Relaxed surfaces of Ta3Sn (Pm-3n)

Miller indices refer to the conventional cell with roughly a = 5.3 Å. A slab's termination, or an adsorbate's site, needn't be the most stable one. Unless it was free, the lattice is the bulk crystal's, which may come from another functional.

A (100) slab (6 Sn and 18 Ta atoms), relaxed in r2SCAN with the first 8 atoms held:
24
Lattice="5.2927 0 0 0 5.2927 0 0 0 29.4548" pbc="T T F"
Sn 0 0 12.743
Ta 2.646 1.323 12.743
Ta 2.646 3.969 12.743
Ta 0 2.646 14.066
Ta 1.323 0 15.389
Ta 3.969 0 15.389
Sn 2.646 2.646 15.389
Ta 0 2.646 16.712
Sn 0 0 7.283
Ta 2.646 1.316 7.705
Ta 2.646 3.977 7.705
Ta 0 2.646 8.608
Ta 1.327 0 10.07
Ta 3.966 0 10.07
Sn 2.646 2.646 10.202
Ta 0 2.646 11.406
Sn 0 0 17.977
Ta 2.646 1.324 18.068
Ta 2.646 3.969 18.068
Ta 0 2.646 19.389
Ta 1.287 0 20.584
Ta 4.006 0 20.584
Sn 2.646 2.646 20.801
Ta 0 2.646 21.872

A (111) slab (16 Sn and 48 Ta atoms), relaxed in r2SCAN:
64
Lattice="7.4849 0 0 0 12.9643 0 0 0 27.1229" pbc="T T F"
Sn 0.014 12.958 7.557
Ta 3.118 0.655 8.346
Ta 5.352 2.389 8.355
Ta 2.711 3.4 8.385
Ta 6.932 7.133 8.407
Ta 1.589 8.93 8.404
Ta 6.466 9.931 8.385
Sn 7.47 4.314 8.926
Sn 3.747 10.823 8.965
Ta 5.604 0.138 9.76
Ta 1.065 1.548 9.773
Ta 4.522 4.783 9.78
Ta 1.889 6.665 9.788
Ta 4.816 8.013 9.786
Ta 0.807 11.265 9.783
Sn 3.746 2.146 10.722
Sn 7.478 8.653 10.745
Ta 6.533 2.675 11.216
Ta 1.91 4.334 11.195
Ta 6.519 5.969 11.191
Ta 2.806 9.142 11.221
Ta 5.636 10.815 11.238
Ta 2.783 12.44 11.254
Sn 7.481 0.004 12.073
Sn 3.743 6.479 12.092
Ta 4.693 0.468 12.825
Ta 1.81 2.181 12.818
Ta 4.726 3.827 12.815
Ta 0.949 6.961 12.82
Ta 5.543 8.665 12.828
Ta 0.99 10.311 12.827
Sn 0 4.326 13.544
Sn 3.743 10.799 13.579
Ta 6.534 1.692 14.298
Ta 2.753 4.814 14.295
Ta 5.684 6.46 14.295
Ta 2.794 8.164 14.303
Ta 6.502 11.298 14.308
Ta 1.932 12.944 14.305
Sn 3.746 2.156 15.05
Sn 7.484 8.646 15.031
Ta 0.959 2.685 15.868
Ta 5.592 4.31 15.885
Ta 0.936 5.983 15.902
Ta 4.709 9.156 15.932
Ta 1.832 10.791 15.928
Ta 4.694 12.45 15.907
Sn 7.481 0.015 16.401
Sn 3.75 6.472 16.378
Ta 2.935 3.86 17.339
Ta 6.412 7.112 17.337
Ta 1.854 8.46 17.335
Ta 6.706 10.342 17.343
Ta 2.678 0.613 17.35
Ta 5.623 2.023 17.363
Sn 7.48 4.302 18.158
Sn 3.758 10.811 18.197
Ta 4.761 5.194 18.737
Ta 2.153 6.195 18.719
Ta 4.296 7.992 18.716
Ta 1.031 11.725 18.737
Ta 0.625 1.506 18.777
Ta 5.876 12.736 18.768
Sn 3.728 2.167 19.566

A (110) slab (6 Sn and 18 Ta atoms), relaxed in r2SCAN with the first 8 atoms held:
24
Lattice="5.2927 0 0 0 7.4849 0 0 0 25.1918" pbc="T T F"
Sn 0 0 11.192
Sn 2.646 3.742 11.192
Ta 2.646 0.936 12.128
Ta 0 2.807 12.128
Ta 1.323 5.614 13.064
Ta 3.969 5.614 13.064
Ta 0 0.936 13.999
Ta 2.646 2.807 13.999
Sn 0 3.838 7.516
Sn 2.646 7.39 7.516
Ta 2.646 4.495 8.399
Ta 0 6.732 8.399
Ta 1.323 1.871 9.318
Ta 3.969 1.871 9.318
Ta 0 4.773 10.269
Ta 2.646 6.454 10.269
Sn 0 3.786 14.857
Sn 2.646 7.441 14.857
Ta 2.646 4.706 16.145
Ta 0 6.522 16.145
Ta 1.323 1.871 16.642
Ta 3.969 1.871 16.642
Ta 0 4.332 17.602
Ta 2.646 6.895 17.602

A (221) slab (24 Sn and 72 Ta atoms), relaxed in r2SCAN:
96
Lattice="11.8347 0 0 -4.7339 14.2017 0 0 0 25.4853" pbc="T T F"
Sn 2.372 8.696 7.486
Ta 2.007 1.208 7.731
Ta -0.478 8.316 7.67
Ta -1.432 5.743 8.155
Ta -3.79 12.857 8.163
Sn 6.047 5.953 8.304
Ta 11.103 0.859 8.398
Ta 8.666 7.933 8.41
Sn 3.613 12.997 8.354
Ta 3.611 4.461 8.517
Ta 1.157 11.466 8.465
Ta 1.096 6.26 8.922
Ta -1.291 13.302 8.971
Ta 0.849 3.106 9.199
Sn 9.453 3.166 9.151
Ta 4.183 10.065 9.234
Ta -1.579 10.229 9.209
Sn 7.087 10.272 9.19
Ta 6.526 2.924 9.269
Ta 3.539 7.084 9.688
Ta 1.151 14.159 9.751
Ta 3.614 2.223 9.978
Ta 8.347 5.869 10.091
Ta 1.194 9.376 10.088
Ta 5.966 12.987 10.073
Sn -1.089 7.552 10.327
Sn 1.278 0.438 10.359
Ta 8.225 0.827 10.562
Ta 5.893 7.91 10.597
Ta 5.363 4.626 10.893
Ta -0.552 4.755 10.905
Ta 2.957 11.74 10.93
Ta -2.943 11.859 10.943
Sn 2.408 4.735 11.084
Sn 0.014 11.843 11.106
Ta 10.664 1.572 11.351
Ta 8.3 8.667 11.373
Ta 8.238 3.753 11.823
Ta 5.869 10.873 11.845
Ta 3.653 0.218 11.888
Sn 5.939 1.976 11.947
Ta 1.292 7.304 11.867
Sn 3.581 9.078 11.909
Ta 1.154 2.442 12.33
Ta -1.223 9.534 12.346
Ta 4.215 6.366 12.678
Sn 4.722 13.426 12.734
Ta 1.828 13.463 12.705
Ta -1.828 6.261 12.78
Sn 7.113 6.299 12.752
Ta -4.215 13.358 12.807
Ta 1.223 10.19 13.14
Ta 3.58 3.08 13.155
Sn 10.63 3.547 13.538
Ta 1.081 5.305 13.597
Ta 5.966 8.851 13.64
Sn 8.254 10.647 13.576
Ta -1.292 12.421 13.618
Ta 8.331 1.769 13.662
Ta 5.904 3.951 14.134
Ta 3.535 11.057 14.113
Sn 2.326 0.788 14.401
Sn -0.014 7.881 14.379
Ta 2.943 7.865 14.542
Ta 5.286 0.767 14.581
Ta 11.206 0.897 14.593
Ta 8.877 7.984 14.555
Ta 8.343 4.696 14.923
Ta 5.942 11.815 14.888
Sn 3.456 5.085 15.126
Sn 1.089 12.172 15.159
Ta 5.869 6.738 15.412
Ta -1.194 10.349 15.398
Ta 3.488 13.855 15.394
Ta 1.119 3.3 15.508
Ta -1.151 5.565 15.735
Ta -3.539 12.641 15.797
Ta 10.042 2.599 16.216
Ta 3.885 2.417 16.287
Sn 7.116 2.357 16.335
Ta 1.579 9.496 16.276
Sn 4.748 9.453 16.296
Ta 7.652 9.66 16.251
Ta 1.291 6.423 16.514
Ta -1.096 13.464 16.563
Ta 1.122 1.062 16.969
Ta -1.157 8.259 17.02
Ta 5.466 4.664 17.087
Sn 8.222 6.727 17.131
Ta 3.169 11.791 17.075
Sn 5.788 13.772 17.181
Ta 3.79 6.868 17.323
Ta 1.432 13.981 17.331
Ta 2.727 4.315 17.755
Ta 0.478 11.408 17.815
Sn -2.372 11.028 18

A (321) slab (16 Sn and 48 Ta atoms), relaxed in r2SCAN with the first 24 atoms held:
64
Lattice="9.1671 0 0 3.0557 11.4334 0 0 0 26.2162" pbc="T T F"
Ta 8.403 5.104 11.34
Ta 6.875 7.963 11.34
Ta 2.292 1.225 11.694
Ta 3.82 6.942 11.694
Sn 4.584 9.8 11.694
Sn 9.167 9.8 11.694
Ta 8.403 0.204 12.047
Ta 6.875 3.063 12.047
Ta 5.348 1.021 12.754
Ta 3.82 3.879 12.754
Ta 0.764 2.858 13.108
Sn 1.528 5.717 13.108
Sn 6.111 5.717 13.108
Ta 2.292 8.575 13.108
Ta 8.403 7.554 13.462
Ta 6.875 10.413 13.462
Ta 5.348 8.371 14.169
Ta 3.82 11.229 14.169
Sn 3.056 1.633 14.523
Sn 7.639 1.633 14.523
Ta 8.403 4.492 14.523
Ta 9.931 10.208 14.523
Ta 5.348 3.471 14.876
Ta 3.82 6.329 14.876
Sn 6.16 10.606 7.541
Sn 10.567 10.625 7.507
Ta 8.654 1.837 7.698
Ta 5.118 1.244 7.895
Ta 4.082 3.973 8.098
Ta 9.639 4.446 8.521
Ta 2.296 1.995 8.648
Sn 7.513 6.485 8.804
Sn 2.961 6.575 8.785
Ta 6.88 3.451 8.943
Ta 8.485 9.215 8.934
Ta 5.169 8.456 9.224
Ta 3.829 11.246 9.233
Ta 6.786 0.666 9.899
Ta 11.468 9.183 9.971
Ta 5.316 5.253 10.293
Ta 6.959 11 10.293
Sn 4.558 2.43 10.419
Sn 9.157 2.405 10.411
Ta 2.257 4.269 10.513
Ta 9.865 7.16 10.625
Ta 2.312 4.24 15.556
Ta 9.981 7.148 15.685
Sn 3.086 9.027 15.78
Sn 7.642 9.027 15.777
Ta 6.9 6.182 15.93
Ta 5.301 0.484 16.112
Ta 0.73 2.186 16.214
Ta 5.359 10.881 16.515
Ta 8.285 0.139 16.887
Ta 7.041 3.024 16.914
Ta 3.663 2.311 17.185
Ta 5.366 8.058 17.306
Sn 9.279 4.846 17.439
Sn 4.697 4.987 17.455
Ta 9.958 9.348 17.523
Ta 2.595 7.06 17.72
Ta 8.117 7.471 18.103
Ta 7.291 10.18 18.275
Ta 3.542 9.658 18.479

A (321) slab (32 Sn and 96 Ta atoms), relaxed in r2SCAN:
128
Lattice="9.1671 0 0 -3.0557 22.8669 0 0 0 26.9234" pbc="T T F"
Ta 4.891 20.859 7.625
Ta 7.141 0.669 7.847
Ta 3.6 1.533 8.411
Sn 1.316 3.225 8.371
Sn 6.029 3.344 8.424
Sn 4.409 14.571 8.447
Ta 2.345 21.614 8.419
Sn -0.036 14.786 8.533
Ta 0.611 0.015 8.581
Ta 2.56 5.897 8.742
Ta 5.346 17.244 8.753
Ta 3.844 11.62 8.929
Ta 2.058 16.716 8.902
Ta 8.143 5.31 8.972
Ta 0.755 19.36 9.018
Ta 7.216 7.996 9.11
Ta -2.508 20.078 9.479
Ta 3.547 8.586 9.567
Ta 5.401 6.103 9.707
Ta -0.767 17.415 9.728
Sn 1.334 10.552 9.772
Ta 3.792 19.144 9.789
Sn 6.218 10.619 9.935
Sn -0.079 21.994 9.94
Ta 8.432 1.892 9.99
Ta 0.792 7.498 10.012
Ta 2.202 13.382 9.971
Ta 5.351 0.991 10.219
Sn 4.54 21.959 10.202
Ta 3.802 3.925 10.269
Ta -0.885 12.679 10.271
Ta 6.818 15.34 10.295
Ta 2.33 1.809 10.939
Ta 0.736 4.719 10.912
Ta 3.727 16.158 10.889
Ta 5.335 13.269 11.04
Ta 6.924 3.704 11.289
Ta 2.196 20.752 11.331
Ta -0.765 9.303 11.376
Ta 0.783 15.096 11.364
Sn 1.498 17.95 11.438
Sn 6.019 17.97 11.425
Sn 3.073 6.481 11.481
Sn 7.638 6.514 11.509
Ta 5.342 8.344 11.618
Ta 3.742 11.244 11.623
Ta -0.813 19.749 11.664
Ta -2.311 22.654 11.674
Ta 2.318 9.158 12.324
Ta 0.726 12.073 12.348
Ta 6.837 0.712 12.454
Ta 5.382 20.591 12.505
Sn 4.552 2.465 12.742
Ta -0.842 16.732 12.729
Ta 0.766 22.484 12.741
Sn 0.018 2.434 12.768
Ta 5.356 5.278 12.759
Ta 6.93 11.059 12.78
Sn -1.532 13.9 12.818
Sn 3.029 13.88 12.776
Ta 2.296 4.225 13.101
Ta 0.766 7.168 13.105
Ta 5.338 15.662 13.081
Ta 3.751 18.606 13.109
Ta 8.472 5.077 13.814
Ta 6.884 8.021 13.842
Ta 2.29 16.515 13.819
Ta 0.76 19.459 13.822
Sn 0.027 9.803 14.148
Sn 4.588 9.783 14.105
Ta 5.293 12.625 14.144
Ta 2.29 1.2 14.182
Ta 3.897 6.952 14.195
Ta -2.3 18.406 14.164
Sn -1.497 21.218 14.181
Sn 3.038 21.25 14.155
Ta 6.841 3.093 14.419
Ta 8.441 0.105 14.469
Ta 2.33 11.61 14.575
Ta 0.737 14.526 14.599
Ta 5.367 1.03 15.25
Ta 3.869 3.935 15.259
Ta -0.686 12.439 15.3
Ta 6.881 15.339 15.306
Sn -0.017 17.202 15.442
Sn 4.585 17.17 15.415
Sn 1.558 5.733 15.485
Sn 6.204 5.713 15.498
Ta 3.821 14.381 15.547
Ta 0.86 2.931 15.592
Ta 2.273 8.587 15.56
Ta 5.299 19.98 15.635
Ta 6.888 10.414 15.883
Ta -0.671 7.525 16.034
Ta 2.32 18.964 16.011
Ta 0.725 21.875 15.984
Ta 5.405 8.343 16.628
Sn 7.683 1.724 16.721
Ta 3.94 11.004 16.652
Ta -0.746 19.759 16.654
Ta -2.295 22.693 16.704
Ta 2.263 16.186 16.912
Ta 3.791 21.791 16.933
Sn 3.135 1.689 16.983
Ta 0.854 10.301 16.952
Sn 6.005 13.065 16.988
Ta 8.43 4.539 17.135
Ta 3.823 6.269 17.196
Sn 1.722 13.131 17.152
Ta -2.345 17.581 17.216
Ta 5.563 3.606 17.444
Ta -0.491 15.098 17.356
Ta 5.007 15.688 17.813
Ta 2.301 4.324 17.906
Ta 0.998 6.968 18.022
Ta -0.788 12.064 17.995
Ta 4.079 18.374 17.952
Ta 6.876 6.439 18.17
Ta 0.496 17.786 18.181
Ta 5.5 0.801 18.342
Sn 3.091 8.898 18.391
Ta 0.711 2.07 18.504
Sn 7.814 9.112 18.476
Sn 6.194 20.339 18.5
Ta -0.544 22.151 18.513
Sn 1.74 20.459 18.553
Ta 8.138 0.147 19.076
Ta 7.332 2.824 19.299
